Relaxed structures: P213 CoSi(110) on R3c Ag3AsS3(11-20)

4 cells of CoSi(110) on 2 of Ag3AsS3(11-20), with [001] along [1-102]; the film is strained by +4.4% and −3.3% in the plane and −0.1% along its normal. The learned potential PET-MAD placed the film on the substrate, for up to three pairs of terminations. DFT then relaxed up to 6 Å on each side of the interface, with the rest of the substrate held and the rest of the film rigid, and the same atoms of each slab alone.

The interface (60 Ag, 20 As, 64 Co, 60 S and 64 Si atoms), relaxed in r2SCAN+rVV10:
268
Lattice="-3.0532 7.9772 0 -10.649 -7.9772 0 0 0 51.84" pbc="T T F"
S -9.632 -3.913 6.545
S -5.834 4.064 6.545
S -7.887 0.233 7.024
S -1.036 0.233 7.024
Ag -11.705 -5.183 7.119
Ag -7.907 2.795 7.119
Ag -11.347 -2.427 7.312
Ag -4.496 -2.428 7.312
Ag -9.972 -0.137 8.264
Ag -3.12 -0.137 8.264
As -8.455 -3.236 8.365
As -4.657 4.741 8.365
S -7.059 -5.064 8.464
S -3.261 2.913 8.464
As -10.354 -7.172 8.73
As -6.556 0.805 8.73
S -12.098 -1.048 9.088
S -5.246 -1.048 9.088
Ag -12.03 -4.182 9.855
Ag -8.232 3.795 9.855
S -9.627 -3.768 10.299
S -5.829 4.209 10.299
S -8.017 0.377 10.445
S -1.166 0.376 10.445
Ag -10.583 1.812 10.626
Ag -3.732 1.812 10.626
Ag -10.289 -1.586 11.225
Ag -3.438 -1.586 11.225
Ag -7.114 -1.595 11.629
Ag -3.317 6.383 11.629
Ag -10.774 -6.376 12.241
Ag -6.976 1.601 12.241
S -6.183 -3.733 12.296
S -2.385 4.244 12.296
S -11.332 0.349 12.422
S -4.481 0.349 12.422
Ag -8.465 -4.213 13.016
Ag -4.668 3.764 13.016
S -8.541 -0.98 13.954
S -1.69 -0.98 13.954
As -11.754 -3.103 14.081
As -4.903 -3.103 14.081
As -9.855 0.886 14.081
As -3.004 0.886 14.081
S -10.44 -4.968 14.207
S -6.642 3.009 14.207
Ag -13.418 -0.225 15.145
Ag -6.566 -0.224 15.145
S -6.38 -3.639 15.739
S -2.582 4.338 15.739
Ag -8.875 -2.387 15.921
S -11.135 0.255 15.866
S -4.284 0.255 15.866
Ag -5.077 5.59 15.921
Ag -9.013 -5.583 16.533
Ag -5.216 2.394 16.533
Ag -8.641 2.394 16.985
Ag -1.79 2.394 16.985
Ag -12.301 -2.387 17.598
Ag -5.449 -2.387 17.598
S -7.709 0.255 17.653
S -0.858 0.255 17.653
S -9.806 -3.639 17.78
S -6.008 4.338 17.78
Ag -9.992 -0.225 18.373
Ag -3.141 -0.225 18.373
S -7.015 -4.968 19.311
S -3.217 3.009 19.311
As -10.227 -7.091 19.438
As -8.328 -3.103 19.438
As -6.429 0.886 19.438
As -4.53 4.875 19.438
S -11.967 -0.98 19.564
S -5.116 -0.98 19.564
Ag -11.891 -4.213 20.503
Ag -8.093 3.764 20.503
S -7.907 0.349 21.096
S -1.056 0.349 21.096
S -9.608 -3.733 21.223
S -5.81 4.244 21.223
Ag -10.402 1.601 21.278
Ag -3.55 1.601 21.278
Ag -10.54 -1.595 21.89
Ag -3.689 -1.595 21.89
Ag -7.114 -1.595 22.343
Ag -3.317 6.383 22.343
Ag -10.774 -6.376 22.955
S -6.183 -3.733 23.01
Ag -6.976 1.601 22.955
S -2.385 4.244 23.01
S -11.332 0.349 23.137
S -4.481 0.349 23.137
Ag -8.465 -4.213 23.73
Ag -4.668 3.764 23.73
S -8.541 -0.98 24.668
S -1.69 -0.98 24.668
As -11.754 -3.103 24.795
As -4.903 -3.103 24.795
As -9.855 0.886 24.795
As -3.004 0.886 24.795
S -10.44 -4.968 24.921
S -6.642 3.009 24.921
Ag -13.418 -0.225 25.86
Ag -6.566 -0.224 25.86
S -6.38 -3.639 26.453
S -2.582 4.338 26.453
Ag -8.875 -2.387 26.635
S -11.135 0.255 26.58
S -4.284 0.255 26.58
Ag -5.077 5.59 26.635
Ag -8.979 -5.518 27.137
Ag -5.472 2.372 27.212
Ag -8.665 2.422 27.893
Ag -5.398 -2.111 28.147
Ag -1.255 3.051 28.091
Ag -2.561 6.042 28.22
S -9.715 -3.583 28.514
S -7.67 0.163 28.509
S -6.267 4.358 28.46
S -0.855 0.638 28.558
Ag -3.363 1.264 28.827
Ag -9.979 -0.48 28.991
As -4.684 5.268 29.796
S -4.716 -0.545 29.995
S -10.191 2.431 30.112
S -3.398 3.444 30.105
As -8.183 -3.54 30.211
S -12.071 -0.848 30.203
As -10.18 -6.823 30.291
As -6.556 0.642 30.433
Ag -8.058 3.117 31.433
S -10.046 -3.811 31.622
Ag -12.573 -2.924 31.622
S -7.34 -1.051 31.997
S -1.133 0.642 32.03
Ag -10.196 -1.143 32.194
Ag -3.976 0.125 32.291
S -6.183 4.546 32.316
Ag -3.87 3.056 32.523
Ag -10.258 1.742 32.64
Si -1.588 2.186 33.536
Si -6.247 -3.857 33.55
Si -7.828 0.29 33.574
Si -3.14 6.064 33.564
Si -9.997 -4.161 33.862
Si -4.008 -2.186 33.942
Co -6.266 -1.67 33.989
Co -0.205 0.256 34.047
Si -11.672 -0.208 34.071
Si -5.534 1.665 34.071
Co -7.79 2.384 34.087
Co -1.69 4.291 34.111
Co -5.806 3.954 34.58
Co -8.9 -5.976 34.721
Co -10.414 -2.012 34.734
Co -4.294 -0.072 34.782
Co -8.03 -3.542 34.91
Co -9.592 0.457 34.909
Co -4.969 6.377 34.925
Co -3.429 2.39 34.95
Si -8.29 -1.411 35.445
Si -2.161 0.54 35.472
Si -9.823 2.598 35.503
Si -3.685 4.546 35.479
Co -11.413 -5.616 35.619
Co -5.33 -3.584 35.608
Co -12.928 -1.603 35.65
Co -6.854 0.38 35.614
Si -10.029 -7.309 36.166
Si -11.537 -3.331 36.175
Si -5.5 -1.347 36.161
Si -6.978 2.687 36.16
Si -9.263 -4.817 36.55
Si -6.226 5.147 36.487
Si -10.79 -0.836 36.558
Si -4.682 1.151 36.569
Si -7.098 -3.269 37.106
Co -9.356 -2.658 37.122
Co -3.266 -0.683 37.133
Si -8.623 0.714 37.103
Co -10.882 1.329 37.123
Si -2.53 2.694 37.113
Co -4.812 3.328 37.081
Si -4.059 6.686 37.109
Co -7.291 -1.034 37.761
Co -1.192 0.949 37.768
Co -8.815 2.954 37.76
Co -2.726 4.933 37.771
Co -11.1 -4.557 38.012
Co -5.003 -2.561 37.998
Co -12.623 -0.562 38.017
Co -6.534 1.432 37.989
Si -9.759 -6.38 38.646
Si -11.288 -2.393 38.646
Si -5.199 -0.403 38.645
Si -6.725 3.588 38.638
Co -8.36 -4.591 38.676
Co -9.887 -0.602 38.676
Co -3.801 1.393 38.682
Co -5.334 5.37 38.66
Si -8.507 -2.333 39.244
Si -2.419 -0.339 39.244
Si -10.034 1.655 39.244
Si -3.946 3.65 39.244
Si -6.238 -3.85 39.643
Si -7.765 0.139 39.643
Si -1.677 2.133 39.643
Si -3.203 6.122 39.643
Si -10.131 -4.267 40.201
Si -4.043 -2.273 40.201
Co -6.318 -1.672 40.191
Si -11.657 -0.278 40.201
Co -0.23 0.322 40.191
Si -5.57 1.716 40.201
Co -7.844 2.317 40.191
Co -1.756 4.311 40.191
Co -8.806 -6.025 40.823
Co -10.333 -2.036 40.823
Co -4.245 -0.042 40.823
Co -5.772 3.946 40.823
Co -8.051 -3.545 41.075
Co -9.577 0.444 41.075
Co -3.49 2.438 41.075
Co -5.016 6.426 41.075
Co -11.427 -5.592 41.734
Co -5.34 -3.598 41.734
Co -12.954 -1.603 41.734
Co -6.866 0.391 41.734
Si -8.225 -1.391 41.754
Si -2.137 0.603 41.754
Si -9.751 2.598 41.754
Si -3.663 4.592 41.754
Si -10.058 -7.32 42.319
Si -11.584 -3.331 42.319
Si -5.497 -1.337 42.319
Si -7.023 2.651 42.319
Si -9.276 -4.847 42.696
Si -10.802 -0.858 42.696
Si -4.715 1.136 42.696
Si -6.241 5.125 42.696
Co -9.357 -2.67 43.195
Co -3.269 -0.676 43.195
Co -10.883 1.318 43.195
Co -4.795 3.312 43.195
Si -7.049 -3.264 43.437
Si -8.576 0.725 43.437
Si -2.488 2.719 43.437
Si -4.014 6.707 43.437
Co -7.316 -1.059 43.954
Co -1.228 0.935 43.954
Co -8.842 2.929 43.954
Co -2.755 4.923 43.954
Co -11.042 -4.506 44.1
Co -4.954 -2.511 44.1
Co -12.568 -0.517 44.1
Co -6.481 1.477 44.1
Si -9.801 -6.367 44.779
Co -8.387 -4.612 44.762
Si -11.328 -2.378 44.779
Co -9.914 -0.624 44.762
Si -5.24 -0.384 44.779
Co -3.826 1.371 44.762
Si -6.767 3.604 44.779
Co -5.353 5.359 44.762
Si -8.645 -2.413 45.331
Si -2.557 -0.418 45.331
Si -10.172 1.576 45.331
Si -4.084 3.57 45.331

The strained slab of P213 CoSi(110) alone (64 Co and 64 Si atoms), relaxed in r2SCAN+rVV10:
128
Lattice="-3.0532 7.9772 0 -10.649 -7.9772 0 0 0 25.6" pbc="T T F"
Si -6.113 -3.841 6.875
Si -7.639 0.148 6.875
Si -1.552 2.142 6.875
Si -3.078 6.13 6.875
Si -10.131 -4.214 7.422
Si -4.043 -2.22 7.422
Si -11.658 -0.226 7.422
Si -5.57 1.769 7.422
Co -6.301 -1.663 7.472
Co -0.213 0.331 7.472
Co -7.827 2.325 7.472
Co -1.739 4.32 7.472
Co -8.897 -6.002 8.087
Co -10.424 -2.014 8.086
Co -4.336 -0.02 8.087
Co -5.862 3.969 8.087
Co -8.017 -3.551 8.227
Co -9.544 0.438 8.227
Co -3.456 2.432 8.227
Co -4.983 6.421 8.227
Si -8.287 -1.418 8.743
Si -2.2 0.576 8.743
Si -9.814 2.571 8.743
Si -3.726 4.565 8.743
Co -11.424 -5.595 9.039
Co -5.336 -3.601 9.039
Co -12.95 -1.606 9.039
Co -6.863 0.388 9.039
Si -10.02 -7.309 9.532
Si -11.546 -3.321 9.532
Si -5.459 -1.326 9.532
Si -6.985 2.662 9.532
Si -9.252 -4.811 9.899
Si -10.778 -0.823 9.899
Si -4.691 1.172 9.899
Si -6.217 5.16 9.899
Si -7.103 -3.265 10.444
Si -8.63 0.723 10.444
Si -2.542 2.718 10.444
Si -4.069 6.706 10.444
Co -9.344 -2.65 10.48
Co -3.256 -0.655 10.48
Co -10.87 1.339 10.48
Co -4.782 3.333 10.48
Co -7.282 -1.02 11.133
Co -1.194 0.974 11.133
Co -8.808 2.968 11.133
Co -2.721 4.963 11.133
Co -11.086 -4.546 11.38
Co -4.998 -2.552 11.38
Co -12.613 -0.558 11.38
Co -6.525 1.437 11.38
Si -9.751 -6.374 12.007
Co -8.364 -4.581 12.027
Si -11.278 -2.385 12.007
Co -9.891 -0.593 12.027
Si -5.19 -0.391 12.007
Co -3.803 1.401 12.027
Si -6.717 3.597 12.007
Co -5.33 5.39 12.027
Si -8.505 -2.32 12.606
Si -2.417 -0.325 12.606
Si -10.032 1.669 12.606
Si -3.944 3.663 12.606
Si -6.236 -3.836 13.005
Si -7.763 0.153 13.005
Si -1.675 2.147 13.005
Si -3.202 6.136 13.005
Si -10.129 -4.253 13.563
Si -4.041 -2.259 13.563
Co -6.316 -1.658 13.553
Si -11.655 -0.265 13.563
Co -0.228 0.336 13.553
Si -5.568 1.73 13.563
Co -7.842 2.33 13.553
Co -1.755 4.325 13.553
Co -8.804 -6.011 14.186
Co -10.331 -2.022 14.186
Co -4.243 -0.028 14.186
Co -5.77 3.96 14.186
Co -8.049 -3.531 14.437
Co -9.575 0.457 14.437
Co -3.488 2.452 14.437
Co -5.014 6.44 14.437
Co -11.425 -5.578 15.096
Co -5.338 -3.584 15.096
Co -12.952 -1.59 15.096
Si -8.223 -1.377 15.116
Co -6.864 0.405 15.096
Si -2.135 0.617 15.116
Si -9.749 2.612 15.116
Si -3.662 4.606 15.116
Si -10.056 -7.306 15.681
Si -11.582 -3.318 15.681
Si -5.495 -1.323 15.681
Si -7.021 2.665 15.681
Si -9.274 -4.833 16.058
Si -10.8 -0.844 16.058
Si -4.713 1.15 16.058
Si -6.239 5.139 16.058
Co -9.355 -2.657 16.557
Co -3.267 -0.662 16.557
Co -10.881 1.332 16.557
Co -4.793 3.326 16.557
Si -7.047 -3.25 16.799
Si -8.574 0.738 16.799
Si -2.486 2.733 16.799
Si -4.013 6.721 16.799
Co -7.314 -1.045 17.316
Co -1.226 0.949 17.316
Co -8.841 2.943 17.316
Co -2.753 4.937 17.316
Co -11.04 -4.492 17.462
Co -4.952 -2.498 17.462
Co -12.566 -0.503 17.462
Co -6.479 1.491 17.462
Si -9.799 -6.353 18.141
Co -8.385 -4.598 18.124
Si -11.326 -2.365 18.141
Co -9.912 -0.61 18.124
Si -5.238 -0.37 18.141
Co -3.824 1.385 18.124
Si -6.765 3.618 18.141
Co -5.351 5.373 18.124
Si -8.643 -2.399 18.693
Si -2.555 -0.405 18.693
Si -10.17 1.59 18.693
Si -4.082 3.584 18.693
